Relaxed crystal structures

GaRhF6 (R-3), relaxed in r2SCAN0:
{"group": "R-3", "cell": {"a": 4.895, "c": 13.312}, "sites": [["Ga", "3a", 0, 0, 0], ["Rh", "3b", 0, 0, 0.5], ["F", "18f", 0.0087, 0.3662, 0.7479]]}

PdGa7Rh8F48 (P-1), relaxed in r2SCAN0:
{"group": "P-1", "cell": {"a": 9.789, "b": 9.796, "c": 10.533, "alpha": 62.38, "beta": 89.98, "gamma": 60.24}, "sites": [["Pd", "1a", 0, 0, 0], ["Ga", "1b", 0, 0, 0.5], ["Ga", "1c", 0, 0.5, 0], ["Ga", "1d", 0.5, 0, 0], ["Ga", "1e", 0.5, 0.5, 0], ["Ga", "1f", 0.5, 0, 0.5], ["Ga", "1g", 0, 0.5, 0.5], ["Ga", "1h", 0.5, 0.5, 0.5], ["Rh", "2i", 0.2499, 0.5, 0.7499], ["Rh", "2i", 0.2507, 0.9992, 0.2509], ["Rh", "2i", 0.2505, 0.9996, 0.7499], ["Rh", "2i", 0.2565, 0.4913, 0.2542], ["F", "2i", 0.0469, 0.0751, 0.1272], ["F", "2i", 0.0537, 0.0678, 0.6225], ["F", "2i", 0.0538, 0.5671, 0.6227], ["F", "2i", 0.0578, 0.5664, 0.1218], ["F", "2i", 0.1215, 0.5683, 0.8779], ["F", "2i", 0.1222, 0.0806, 0.8735], ["F", "2i", 0.1246, 0.0663, 0.3806], ["F", "2i", 0.1254, 0.5642, 0.3803], ["F", "2i", 0.1882, 0.7569, 0.622], ["F", "2i", 0.1893, 0.2559, 0.1215], ["F", "2i", 0.1894, 0.2559, 0.6211], ["F", "2i", 0.2169, 0.7334, 0.1347], ["F", "2i", 0.3082, 0.2368, 0.3811], ["F", "2i", 0.3094, 0.744, 0.8798], ["F", "2i", 0.31, 0.7432, 0.3781], ["F", "2i", 0.3115, 0.2431, 0.878], ["F", "2i", 0.3759, 0.9332, 0.1202], ["F", "2i", 0.3788, 0.4312, 0.6224], ["F", "2i", 0.38, 0.9274, 0.6241], ["F", "2i", 0.383, 0.4245, 0.1242], ["F", "2i", 0.4455, 0.4336, 0.8771], ["F", "2i", 0.4467, 0.9322, 0.8775], ["F", "2i", 0.4484, 0.9303, 0.3771], ["F", "2i", 0.452, 0.422, 0.3841]]}

MgGa7Rh8F48 (R-3), relaxed in r2SCAN0:
{"group": "R-3", "cell": {"a": 9.817, "c": 26.641}, "sites": [["Mg", "3a", 0, 0, 0], ["Ga", "3b", 0, 0, 0.5], ["Ga", "9d", 0.5, 0, 0.5], ["Ga", "9e", 0.5, 0, 0], ["Rh", "6c", 0, 0, 0.25], ["Rh", "18f", 0.0015, 0.5008, 0.2498], ["F", "18f", 0.0029, 0.1845, 0.8737], ["F", "18f", 0.0032, 0.6832, 0.8737], ["F", "18f", 0.0044, 0.1834, 0.3741], ["F", "18f", 0.0042, 0.685, 0.3742], ["F", "18f", 0.0094, 0.1606, 0.5405], ["F", "18f", 0.0167, 0.17, 0.0426], ["F", "18f", 0.0181, 0.847, 0.2927], ["F", "18f", 0.018, 0.8469, 0.7927]]}

MnGa7Rh8F48 (P-1), relaxed in r2SCAN0:
{"group": "P-1", "cell": {"a": 9.797, "b": 9.821, "c": 10.516, "alpha": 90.22, "beta": 117.51, "gamma": 119.9}, "sites": [["Mn", "1a", 0, 0, 0], ["Ga", "1b", 0, 0, 0.5], ["Ga", "1c", 0, 0.5, 0], ["Ga", "1d", 0.5, 0, 0], ["Ga", "1e", 0.5, 0.5, 0], ["Ga", "1f", 0.5, 0, 0.5], ["Ga", "1g", 0, 0.5, 0.5], ["Ga", "1h", 0.5, 0.5, 0.5], ["Rh", "2i", 0.0003, 0.7478, 0.2514], ["Rh", "2i", 0.0012, 0.25, 0.249], ["Rh", "2i", 0.4962, 0.7475, 0.7479], ["Rh", "2i", 0.5, 0.25, 0.75], ["F", "2i", 0.0674, 0.4451, 0.3758], ["F", "2i", 0.0669, 0.8783, 0.6229], ["F", "2i", 0.0668, 0.9489, 0.8804], ["F", "2i", 0.0683, 0.4489, 0.8769], ["F", "2i", 0.0684, 0.9454, 0.3786], ["F", "2i", 0.0689, 0.3778, 0.1209], ["F", "2i", 0.0714, 0.3807, 0.6212], ["F", "2i", 0.0725, 0.8741, 0.1262], ["F", "2i", 0.2406, 0.6907, 0.6201], ["F", "2i", 0.2434, 0.1892, 0.622], ["F", "2i", 0.2434, 0.6894, 0.1222], ["F", "2i", 0.2524, 0.1978, 0.1272], ["F", "2i", 0.2553, 0.811, 0.8789], ["F", "2i", 0.2558, 0.3109, 0.8781], ["F", "2i", 0.2569, 0.3099, 0.377], ["F", "2i", 0.2569, 0.8091, 0.3796], ["F", "2i", 0.4271, 0.5509, 0.6191], ["F", "2i", 0.4299, 0.6205, 0.8776], ["F", "2i", 0.4318, 0.0533, 0.6223], ["F", "2i", 0.4322, 0.1218, 0.8785], ["F", "2i", 0.432, 0.5535, 0.1224], ["F", "2i", 0.4322, 0.6217, 0.3782], ["F", "2i", 0.4328, 0.0551, 0.1221], ["F", "2i", 0.4334, 0.1229, 0.3791]]}

Ga7Rh8RuF48 (R-3), relaxed in r2SCAN0:
{"group": "R-3", "cell": {"a": 9.795, "c": 26.691}, "sites": [["Ga", "3a", 0, 0, 0], ["Ga", "9d", 0.5, 0, 0.5], ["Ga", "9e", 0.5, 0, 0], ["Rh", "6c", 0, 0, 0.25], ["Rh", "18f", 0.0018, 0.5004, 0.7496], ["Ru", "3b", 0, 0, 0.5], ["F", "18f", 0.0025, 0.3195, 0.8735], ["F", "18f", 0.003, 0.3214, 0.3732], ["F", "18f", 0.0036, 0.8202, 0.3738], ["F", "18f", 0.0053, 0.8221, 0.8741], ["F", "18f", 0.0046, 0.8387, 0.543], ["F", "18f", 0.0088, 0.8483, 0.0407], ["F", "18f", 0.0175, 0.1714, 0.2926], ["F", "18f", 0.0177, 0.1714, 0.7925]]}

BiGa7Rh8F48 (R-3), relaxed in r2SCAN0:
{"group": "R-3", "cell": {"a": 9.869, "c": 27.013}, "sites": [["Bi", "3a", 0, 0, 0], ["Ga", "3b", 0, 0, 0.5], ["Ga", "9d", 0.5, 0, 0.5], ["Ga", "9e", 0.5, 0, 0], ["Rh", "6c", 0, 0, 0.2499], ["Rh", "18f", 0.0113, 0.5041, 0.2474], ["F", "18f", 0.0019, 0.1553, 0.4596], ["F", "18f", 0.0025, 0.6803, 0.1299], ["F", "18f", 0.0023, 0.6891, 0.6272], ["F", "18f", 0.0016, 0.8134, 0.8737], ["F", "18f", 0.0029, 0.8201, 0.048], ["F", "18f", 0.0095, 0.825, 0.3752], ["F", "18f", 0.0234, 0.1721, 0.7923], ["F", "18f", 0.0238, 0.1724, 0.2922]]}

Ga7AlRh8F48 (R-3), relaxed in r2SCAN0:
{"group": "R-3", "cell": {"a": 9.789, "c": 26.531}, "sites": [["Ga", "3a", 0, 0, 0], ["Ga", "9d", 0.5, 0, 0.5], ["Ga", "9e", 0.5, 0, 0], ["Al", "3b", 0, 0, 0.5], ["Rh", "6c", 0, 0, 0.25], ["Rh", "18f", 0.0022, 0.5013, 0.2495], ["F", "18f", 0.0034, 0.1832, 0.8737], ["F", "18f", 0.0049, 0.1825, 0.374], ["F", "18f", 0.0054, 0.6827, 0.8742], ["F", "18f", 0.0057, 0.6845, 0.3747], ["F", "18f", 0.0154, 0.164, 0.0407], ["F", "18f", 0.016, 0.1579, 0.5391], ["F", "18f", 0.0155, 0.8447, 0.2928], ["F", "18f", 0.0156, 0.8448, 0.7928]]}
